Relaxed surfaces of NiO (P63/mmc)

Miller indices refer to the conventional cell with roughly a = 2.9 Å, c = 14.8 Å. A slab's termination, or an adsorbate's site, needn't be the most stable one. Unless it was free, the lattice is the bulk crystal's, which may come from another functional.

A (10-10) slab (30 Ni and 30 O atoms), relaxed in r2SCAN+U:
60
Lattice="2.9424 0 0 0 14.6968 0 0 0 29.269" pbc="T T F"
O 0 11.026 7.251
Ni 1.471 9.816 7.933
Ni 1.471 12.235 7.933
O 0 8.559 8.766
O 0 13.491 8.766
Ni 1.471 7.42 9.556
Ni 1.471 14.631 9.556
O 1.471 11.025 9.672
O 0 1.171 10.394
O 0 6.182 10.392
Ni 0 9.774 10.434
Ni 0 12.276 10.433
Ni 1.471 2.322 11.191
Ni 1.471 5.031 11.189
O 1.471 8.56 11.299
O 1.471 13.489 11.299
O 0 3.677 11.873
Ni 0 7.364 12.09
Ni 0 14.684 12.09
O 0 11.024 12.171
O 1.471 1.236 12.926
O 1.471 6.115 12.925
Ni 1.471 9.776 12.981
Ni 1.471 12.271 12.979
Ni 0 2.424 13.739
Ni 0 4.926 13.737
O 0 8.563 13.827
O 0 13.483 13.826
O 1.471 3.674 14.55
Ni 1.471 0 14.635
Ni 1.471 7.348 14.635
O 1.471 11.022 14.719
O 0 1.214 15.443
O 0 6.133 15.442
Ni 0 9.771 15.532
Ni 0 12.273 15.53
Ni 1.471 2.425 16.29
Ni 1.471 4.921 16.288
O 1.471 8.582 16.344
O 1.471 13.461 16.343
O 0 3.673 17.098
Ni 0 0.012 17.179
Ni 0 7.333 17.179
O 0 11.02 17.396
O 1.471 1.208 17.971
O 1.471 6.137 17.97
Ni 1.471 9.665 18.08
Ni 1.471 12.375 18.078
Ni 0 2.421 18.836
Ni 0 4.923 18.835
O 0 8.515 18.877
O 0 13.526 18.875
O 1.471 3.672 19.597
Ni 1.471 0.066 19.713
Ni 1.471 7.277 19.713
O 0 1.205 20.503
O 0 6.138 20.503
Ni 1.471 2.461 21.336
Ni 1.471 4.881 21.336
O 0 3.671 22.018

A (20-21) slab (54 Ni and 54 O atoms), relaxed in r2SCAN+U with the first 59 atoms held:
108
Lattice="2.9424 0 0 1.4712 29.5039 0 0 0 28.5772" pbc="T T F"
O 2.942 20.461 11.222
O 2.942 3.22 11.433
O 1.471 13.067 11.434
Ni 2.942 24.083 11.536
Ni 2.942 6.881 11.75
Ni 1.471 16.688 11.748
Ni 2.942 26.577 11.752
Ni 1.471 19.183 11.964
O 1.471 0.695 12.066
O 2.942 10.541 12.067
O 1.471 22.805 12.278
Ni 2.942 14.202 12.385
O 1.471 5.599 12.491
O 2.942 17.862 12.702
O 1.471 27.709 12.703
Ni 1.471 9.221 12.805
Ni 2.942 1.826 13.017
Ni 1.471 11.715 13.022
Ni 2.942 21.523 13.019
Ni 2.942 4.321 13.233
O 1.471 15.337 13.336
O 2.942 25.183 13.337
O 2.942 7.943 13.547
Ni 2.942 28.844 13.654
O 1.471 20.241 13.761
O 1.471 3 13.971
O 2.942 12.847 13.972
Ni 1.471 23.863 14.075
Ni 1.471 6.661 14.289
Ni 2.942 16.468 14.286
Ni 1.471 26.357 14.291
Ni 2.942 18.963 14.503
O 2.942 0.475 14.605
O 1.471 10.321 14.606
O 2.942 22.585 14.816
Ni 1.471 13.982 14.923
O 2.942 5.379 15.03
O 1.471 17.642 15.241
O 2.942 27.488 15.242
Ni 2.942 9.001 15.344
Ni 1.471 1.606 15.556
Ni 2.942 11.495 15.56
Ni 1.471 21.303 15.558
Ni 1.471 4.101 15.772
O 2.942 15.117 15.874
O 1.471 24.963 15.875
O 1.471 7.723 16.086
Ni 1.471 28.624 16.193
O 2.942 20.021 16.299
O 2.942 2.78 16.51
O 1.471 12.626 16.511
Ni 2.942 23.643 16.613
Ni 2.942 6.441 16.827
Ni 1.471 16.248 16.825
Ni 2.942 26.137 16.83
Ni 1.471 18.743 17.041
O 1.471 0.255 17.144
O 2.942 10.101 17.145
O 1.471 22.364 17.355
O 2.942 10.989 7.233
Ni 1.471 9.72 7.801
Ni 1.471 12.144 8.024
O 2.942 8.359 8.514
O 2.942 25.535 8.451
Ni 2.942 29.388 8.753
O 2.942 13.342 8.955
Ni 1.471 24.265 9.061
Ni 1.471 7.166 9.211
Ni 1.471 26.683 9.191
O 2.942 0.981 9.579
O 1.471 10.752 9.618
O 2.942 22.979 9.79
Ni 1.471 14.411 9.867
O 2.942 5.809 9.957
O 2.942 27.942 10.122
Ni 2.942 9.442 10.279
Ni 1.471 2.025 10.545
Ni 2.942 11.948 10.488
Ni 1.471 21.748 10.501
Ni 1.471 4.666 10.708
O 2.942 15.616 10.825
O 1.471 25.424 10.861
O 1.471 8.127 11.029
Ni 1.471 29.04 11.114
O 1.471 5.172 17.536
Ni 2.942 13.752 17.629
O 2.942 17.469 17.712
O 1.471 27.217 17.737
Ni 1.471 8.726 17.856
Ni 2.942 1.388 18.101
Ni 1.471 11.364 18.092
Ni 2.942 21.048 18.097
Ni 2.942 3.899 18.305
O 1.471 15.002 18.399
O 2.942 7.501 18.595
Ni 2.942 28.429 18.723
O 1.471 19.852 18.802
O 2.942 12.235 18.883
O 1.471 2.567 18.959
Ni 1.471 6.202 19.347
Ni 2.942 16.075 19.304
Ni 2.942 18.513 19.514
O 1.471 29.49 19.623
O 2.942 4.974 20.054
O 1.471 17.262 20.104
Ni 1.471 1.208 20.566
Ni 1.471 3.641 20.77
O 2.942 2.356 21.34

A (21-30) slab (66 Ni and 66 O atoms), relaxed in r2SCAN+U:
132
Lattice="7.7848 0 0 0 14.6968 0 0 0 25.5374" pbc="T T F"
O 0.345 11.023 7.141
Ni 1.775 9.707 7.502
Ni 1.775 12.338 7.502
O 3.348 8.483 7.737
O 3.348 13.562 7.737
Ni 4.936 0.035 8.058
Ni 4.936 7.313 8.058
O 5.271 11.023 8.066
Ni 6.829 9.824 8.315
Ni 6.83 12.221 8.315
O 6.537 1.238 8.352
O 6.537 6.11 8.352
Ni 0.351 2.373 8.699
Ni 0.351 4.976 8.699
O 0.624 8.599 8.672
O 0.625 13.446 8.672
O 1.803 3.674 8.836
O 2.38 11.023 8.942
Ni 2.258 7.41 8.973
Ni 2.258 14.635 8.973
Ni 4.038 9.785 9.173
Ni 4.038 12.261 9.173
O 3.855 1.162 9.289
O 3.855 6.187 9.289
O 5.627 8.552 9.52
O 5.627 13.493 9.52
Ni 5.46 2.34 9.597
Ni 5.46 5.009 9.598
O 7.048 3.674 9.831
Ni 7.236 7.363 9.822
Ni 7.236 14.683 9.821
O 7.323 11.023 9.959
O 1.081 1.197 10.162
O 1.081 6.151 10.162
Ni 1.183 9.772 10.257
Ni 1.183 12.273 10.257
Ni 2.691 2.433 10.405
Ni 2.691 4.915 10.405
O 2.814 8.567 10.578
O 2.814 13.478 10.578
O 4.357 3.674 10.73
Ni 4.448 7.361 10.862
O 4.522 11.023 10.879
Ni 4.448 14.685 10.862
O 6.099 1.219 11.185
O 6.099 6.13 11.185
Ni 6.161 9.769 11.175
Ni 6.161 12.276 11.175
Ni 7.738 2.416 11.49
Ni 7.738 4.932 11.49
O 0.022 8.563 11.508
O 0.022 13.482 11.508
O 1.599 3.674 11.751
Ni 1.672 7.357 11.816
Ni 1.672 14.688 11.816
O 1.725 11.023 11.862
O 3.303 1.227 12.1
O 3.303 6.122 12.1
Ni 3.386 9.779 12.157
Ni 3.386 12.267 12.156
Ni 4.952 2.421 12.423
Ni 4.952 4.928 12.423
O 5.03 8.564 12.463
O 5.03 13.481 12.463
O 6.622 3.674 12.736
Ni 6.673 0 12.769
Ni 6.673 7.348 12.769
O 6.723 11.023 12.801
O 0.531 1.216 13.074
O 0.531 6.132 13.074
Ni 0.608 9.769 13.115
Ni 0.608 12.276 13.115
Ni 2.175 2.43 13.381
Ni 2.175 4.918 13.381
O 2.258 8.575 13.437
O 2.258 13.47 13.437
Ni 3.889 0.009 13.722
O 3.836 3.674 13.676
Ni 3.889 7.34 13.722
O 3.962 11.023 13.787
O 5.538 1.215 14.03
O 5.538 6.134 14.03
Ni 5.608 9.764 14.048
Ni 5.607 12.281 14.048
Ni 7.184 2.421 14.362
Ni 7.184 4.927 14.362
O 7.247 8.567 14.352
O 7.246 13.478 14.352
Ni 1.112 0.012 14.675
O 1.039 3.674 14.659
Ni 1.112 7.336 14.675
O 1.204 11.023 14.807
O 2.747 1.219 14.96
O 2.747 6.129 14.96
Ni 2.869 9.781 15.133
Ni 2.869 12.264 15.133
Ni 4.377 2.423 15.28
Ni 4.377 4.925 15.28
O 4.48 8.546 15.375
O 4.48 13.499 15.376
O 6.022 3.674 15.578
Ni 6.11 0.014 15.716
Ni 6.11 7.334 15.716
O 6.298 11.023 15.707
Ni 0.101 9.688 15.94
Ni 0.101 12.357 15.94
O 7.718 1.204 16.017
O 7.718 6.145 16.017
O 1.706 8.51 16.248
O 1.706 13.535 16.248
Ni 1.523 2.436 16.364
Ni 1.523 4.912 16.364
Ni 3.303 0.062 16.565
O 3.181 3.674 16.595
Ni 3.303 7.287 16.565
O 3.758 11.022 16.701
Ni 5.209 9.721 16.839
Ni 5.209 12.324 16.839
O 4.936 1.251 16.865
O 4.936 6.097 16.865
Ni 6.516 2.476 17.223
Ni 6.516 4.872 17.223
O 6.808 8.587 17.185
O 6.808 13.459 17.185
O 0.29 3.674 17.471
Ni 0.624 7.384 17.479
Ni 0.624 14.662 17.479
O 2.213 1.135 17.801
O 2.213 6.213 17.801
Ni 3.785 2.359 18.035
Ni 3.786 4.99 18.035
O 5.216 3.674 18.397
